Relaxed structures: Pnma NaMgF3(001) on P-62m CaP(10-10)

1 cell of NaMgF3(001) on 1 of CaP(10-10), with [100] along [0001]; the film is strained by +4.8% and +1.0% in the plane and −2.4% along its normal. The learned potential PET-MAD placed the film on the substrate, for up to three pairs of terminations. DFT then relaxed up to 6 Å on each side of the interface, with the rest of the substrate held and the rest of the film rigid, and the same atoms of each slab alone.

The interface (24 Ca, 42 F, 14 Mg, 14 Na and 24 P atoms), relaxed in r2SCAN+rVV10:
118
Lattice="5.7042 0 0 0 7.626 0 0 0 57.6" pbc="T T F"
Ca 2.852 5.466 7.235
P 1.105 7.566 7.269
P 4.591 7.575 7.268
Ca 0.001 2.434 7.511
Ca 2.852 1.046 9.403
P 1.726 3.79 9.355
P 3.979 3.786 9.352
Ca 5.702 6.144 9.472
Ca 0 2.622 11.466
P 1.147 0 11.616
P 4.557 0 11.616
Ca 2.852 5.176 11.775
Ca 2.852 1.363 13.658
P 1.147 3.813 13.817
P 4.557 3.813 13.817
Ca 0 6.451 13.984
P 1.734 0 16.018
P 3.97 0 16.018
Ca 0 2.349 16.018
Ca 2.852 4.9 16.018
Ca 0 6.451 18.053
P 1.147 3.813 18.22
P 4.557 3.813 18.22
Ca 2.852 1.363 18.379
Ca 2.852 5.176 20.262
P 1.147 0 20.421
P 4.557 0 20.421
Ca 0 2.638 20.588
Ca 2.852 1.087 22.623
P 1.734 3.813 22.623
P 3.97 3.813 22.623
Ca 0 6.162 22.623
Ca 0 2.638 24.657
P 1.147 0 24.824
P 4.557 0 24.824
Ca 2.852 5.176 24.983
Ca 2.856 1.368 26.84
P 4.554 3.804 27.047
P 1.157 3.804 27.057
Ca 0.003 6.431 27.154
P 3.987 7.614 29.127
P 1.734 7.607 29.157
Ca 0.004 2.379 29.282
Ca 2.863 4.875 29.299
Ca 0.024 6.414 31.163
Ca 2.853 1.302 31.438
P 4.528 3.771 31.536
P 1.141 3.761 31.637
F 4.222 7.395 32.528
F 1.397 7.392 32.754
F 2.845 1.672 33.724
Na 0.134 1.616 33.767
Mg 2.926 3.624 33.807
Na 5.467 5.291 34.033
Mg 2.948 7.361 34.058
F 3.116 5.477 34.408
F 4.616 3.274 34.959
F 4.621 0.115 35.077
F 1.702 3.34 35.401
F 1.77 0.042 35.589
F 0.236 5.482 36.158
Na 3.221 1.747 36.402
Mg 0.079 3.559 36.561
Mg 0.078 7.395 36.617
Na 2.58 5.465 36.658
F 5.622 1.677 37.066
F 4.084 3.92 37.579
F 4.101 6.98 37.622
F 1.265 3.924 38.121
F 1.238 7.009 38.18
F 2.761 1.655 38.684
Na 5.442 5.469 39.069
Mg 2.942 3.562 39.169
Mg 2.942 7.375 39.169
Na 0.443 1.656 39.27
F 3.123 5.468 39.654
F 4.63 0.13 40.181
F 4.631 3.18 40.18
F 1.777 0.13 40.728
F 1.778 3.181 40.731
F 0.272 5.468 41.256
Na 3.295 1.656 41.64
Mg 0.09 3.562 41.742
Mg 0.089 7.375 41.741
Na 2.59 5.469 41.841
F 5.611 1.655 42.226
F 4.106 3.944 42.751
F 4.106 6.993 42.751
F 1.253 3.941 43.303
F 1.255 6.995 43.302
F 2.761 1.655 43.827
Na 5.442 5.469 44.212
Mg 2.942 3.562 44.313
Mg 2.942 7.375 44.312
Na 0.443 1.656 44.413
F 3.123 5.468 44.797
F 4.63 0.13 45.324
F 4.631 3.18 45.323
F 1.75 0.124 45.884
F 1.751 3.189 45.886
F 0.271 5.47 46.471
Na 3.261 1.655 46.788
Mg 0.066 3.559 46.929
Mg 0.065 7.38 46.928
Na 2.552 5.469 46.956
F 5.555 1.656 47.412
F 3.988 3.874 47.788
F 3.988 7.064 47.791
F 1.24 3.815 48.544
F 1.24 7.128 48.546
Mg 3.045 3.613 49.44
Mg 3.044 7.326 49.441
F 2.63 1.657 49.49
Na 0.155 1.657 49.672
Na 0.076 5.471 49.832
F 2.695 5.469 49.995
F 4.705 3.481 50.363
F 4.703 7.457 50.361

The strained slab of Pnma NaMgF3(001) alone (42 F, 14 Mg and 14 Na atoms), relaxed in r2SCAN+rVV10:
70
Lattice="5.7042 0 0 0 7.626 0 0 0 30.24" pbc="T T F"
F 1.202 3.674 6.505
F 1.201 7.292 6.505
F 3.152 1.67 6.883
Na 0.167 1.67 7.038
Na 0.051 5.483 7.184
Mg 2.854 3.526 7.428
Mg 2.853 7.441 7.427
F 3.251 5.483 7.455
F 4.659 0.031 8.31
F 4.659 3.311 8.31
F 1.905 0.089 9.078
F 1.906 3.252 9.078
F 0.346 5.484 9.437
Na 3.345 1.669 9.901
Mg 0.121 3.581 9.929
Mg 0.121 7.387 9.928
Na 2.635 5.484 10.049
F 5.613 1.671 10.391
F 4.132 3.957 10.963
F 4.132 7.011 10.963
F 1.244 3.955 11.547
F 1.244 7.012 11.546
F 2.768 1.67 12.057
Na 5.449 5.484 12.442
Mg 2.949 3.577 12.543
Mg 2.948 7.39 12.542
Na 0.449 1.671 12.643
F 3.129 5.483 13.027
F 4.637 0.145 13.554
F 4.637 3.195 13.553
F 1.784 0.145 14.101
F 1.784 3.196 14.104
F 0.278 5.483 14.629
Na 3.301 1.671 15.013
Mg 0.096 3.577 15.115
Mg 0.096 7.389 15.114
Na 2.597 5.484 15.214
F 5.617 1.67 15.599
F 4.112 3.958 16.124
F 4.112 7.008 16.124
F 1.26 3.956 16.676
F 1.261 7.01 16.675
F 2.768 1.67 17.2
Na 5.449 5.484 17.585
Mg 2.949 3.577 17.686
Mg 2.948 7.39 17.685
Na 0.449 1.671 17.786
F 3.129 5.483 18.171
F 4.637 0.145 18.697
F 4.637 3.195 18.696
F 1.757 0.139 19.257
F 1.758 3.204 19.259
F 0.277 5.485 19.844
Na 3.267 1.67 20.161
Mg 0.072 3.574 20.302
Na 2.558 5.484 20.329
Mg 0.071 7.395 20.301
F 5.561 1.671 20.785
F 3.995 3.889 21.161
F 3.994 7.079 21.164
F 1.246 3.83 21.917
F 1.246 7.143 21.919
Mg 3.052 3.628 22.813
Mg 3.05 7.341 22.814
F 2.636 1.672 22.863
Na 0.161 1.671 23.045
Na 0.083 5.486 23.205
F 2.701 5.484 23.368
F 4.711 3.496 23.736
F 4.71 7.472 23.735
